Relaxed structures from a DFT study of gaseous Ge(hmds); name: (bis(trimethylsilyl)amido)germanium

They can include metastable forms and fragments. An ion may have rearranged or come apart. Learned potentials proposed many of the starting structures.

The neutral form of Ge(hmds) (6 C, 1 Ge, 18 H, 1 N and 2 Si atoms, doublet), relaxed in ωB97X-D3(BJ):
28
pbc="F F F"
Ge -2.005 -0.848 1.852
C 0.933 2.077 -0.05
Si 0.556 0.76 1.23
C 0.036 1.651 2.791
C 2.103 -0.226 1.601
N -0.717 -0.304 0.663
Si -0.81 -0.868 -0.995
C -1.851 -2.418 -1.115
C -1.582 0.446 -2.081
C 0.896 -1.304 -1.639
H 1.271 1.667 -1.013
H 0.046 2.703 -0.238
H 1.732 2.734 0.331
H -0.91 2.199 2.65
H 0.814 2.386 3.058
H -0.095 0.967 3.642
H 2.893 0.429 2.003
H 2.5 -0.725 0.705
H 1.889 -1 2.355
H -1.479 -3.211 -0.446
H -1.802 -2.8 -2.149
H -2.907 -2.237 -0.868
H -1.688 0.081 -3.115
H -2.587 0.705 -1.71
H -0.982 1.367 -2.106
H 1.341 -2.117 -1.044
H 1.595 -0.456 -1.633
H 0.81 -1.658 -2.679

The cation of Ge(hmds) (6 C, 1 Ge, 18 H, 1 N and 2 Si atoms, charge +1, singlet), relaxed in ωB97X-D3(BJ):
28
pbc="F F F"
Ge -1.739 -0.741 1.615
C 0.587 2.518 0.203
Si 0.639 0.947 1.181
C -0.051 1.189 2.914
C 2.32 0.172 1.238
N -0.521 -0.222 0.483
Si -0.692 -0.969 -1.133
C -2.149 -2.128 -0.87
C -1.104 0.346 -2.369
C 0.855 -1.901 -1.541
H 1.007 2.375 -0.805
H -0.438 2.904 0.099
H 1.192 3.291 0.704
H -1.061 1.638 2.932
H 0.594 1.897 3.46
H -0.05 0.269 3.529
H 3.027 0.847 1.747
H 2.712 -0.015 0.227
H 2.311 -0.783 1.785
H -1.957 -2.926 -0.129
H -2.363 -2.653 -1.816
H -3.092 -1.611 -0.612
H -1.299 -0.112 -3.352
H -2 0.915 -2.077
H -0.272 1.056 -2.494
H 1.134 -2.606 -0.743
H 1.701 -1.217 -1.71
H 0.709 -2.479 -2.468

The anion of Ge(hmds) (6 C, 1 Ge, 18 H, 1 N and 2 Si atoms, charge -1, triplet), relaxed in ωB97X-D3(BJ):
28
pbc="F F F"
Ge -2.604 0.137 1.37
C 0.96 2.234 0.104
Si 0.508 0.772 1.216
C 0.14 1.486 2.915
C 2.092 -0.238 1.447
N -0.778 -0.141 0.585
Si -0.834 -0.857 -0.958
C -1.761 -2.493 -0.953
C -1.637 0.263 -2.245
C 0.882 -1.265 -1.653
H 1.279 1.897 -0.896
H 0.077 2.882 -0.026
H 1.774 2.841 0.537
H -0.702 2.193 2.88
H 1.035 2.009 3.298
H -0.134 0.689 3.624
H 2.855 0.366 1.97
H 2.523 -0.577 0.493
H 1.884 -1.13 2.062
H -1.286 -3.197 -0.25
H -1.761 -2.949 -1.959
H -2.801 -2.346 -0.626
H -1.701 -0.229 -3.231
H -2.652 0.538 -1.917
H -1.056 1.194 -2.357
H 1.403 -2.01 -1.03
H 1.527 -0.376 -1.736
H 0.767 -1.691 -2.665
